Relaxed crystal structures

Li7Ag32AuF40 (P2), relaxed in r2SCAN:
{"group": "P2", "cell": {"a": 10.625, "b": 9.498, "c": 10.41, "beta": 89.52}, "sites": [["Au", "1a", 0, 0.4652, 0], ["Li", "1a", 0, 0.9767, 0], ["Li", "1d", 0.5, 0.5, 0.5], ["Li", "1d", 0.5, 1.0017, 0.5], ["Li", "1c", 0.5, 0.2526, 0], ["Li", "1c", 0.5, 0.7578, 0], ["Li", "1b", 0, 0.2596, 0.5], ["Li", "1b", 0, 0.7458, 0.5], ["F", "1a", 0, 0.175, 0], ["F", "1a", 0, 0.7747, 0], ["F", "1d", 0.5, 0.7069, 0.5], ["F", "1d", 0.5, 0.2066, 0.5], ["F", "1c", 0.5, 0.4551, 0], ["F", "1c", 0.5, 0.9641, 0], ["F", "1b", 0, 0.4647, 0.5], ["F", "1b", 0, 0.9519, 0.5], ["Ag", "2e", 0.6793, 0.4735, 0.1364], ["Ag", "2e", 0.1467, 0.507, 0.3246], ["Ag", "2e", 0.187, 0.9675, 0.6362], ["Ag", "2e", 0.3642, 0.9983, 0.1863], ["Ag", "2e", 0.1866, 0.7355, 0.1279], ["Ag", "2e", 0.1389, 0.72, 0.8206], ["Ag", "2e", 0.3084, 0.2205, 0.3718], ["Ag", "2e", 0.6404, 0.2224, 0.3186], ["Ag", "2e", 0.178, 0.2502, 0.1368], ["Ag", "2e", 0.1295, 0.2257, 0.816], ["Ag", "2e", 0.3224, 0.7458, 0.3579], ["Ag", "2e", 0.6297, 0.7423, 0.3126], ["Ag", "2e", 0.6827, 1.003, 0.1307], ["Ag", "2e", 0.1297, 0.966, 0.3116], ["Ag", "2e", 0.1918, 0.4994, 0.6271], ["Ag", "2e", 0.3822, 0.4641, 0.204], ["F", "2e", 0.1864, 0.9809, 0.0684], ["F", "2e", 0.0651, 0.9782, 0.8103], ["F", "2e", 0.3305, 0.4634, 0.4399], ["F", "2e", 0.5703, 0.4848, 0.3239], ["F", "2e", 0.6772, 0.7492, 0.0787], ["F", "2e", 0.0238, 0.7214, 0.3127], ["F", "2e", 0.1739, 0.2422, 0.5784], ["F", "2e", 0.4756, 0.2257, 0.1872], ["F", "2e", 0.6875, 0.2323, 0.0294], ["F", "2e", 0.0754, 0.2233, 0.3261], ["F", "2e", 0.1869, 0.7236, 0.5215], ["F", "2e", 0.431, 0.7253, 0.1746], ["F", "2e", 0.2331, 0.5076, 0.0572], ["F", "2e", 0.033, 0.4636, 0.8052], ["F", "2e", 0.3136, 0.9851, 0.4671], ["F", "2e", 0.5319, 0.9697, 0.3177]]}
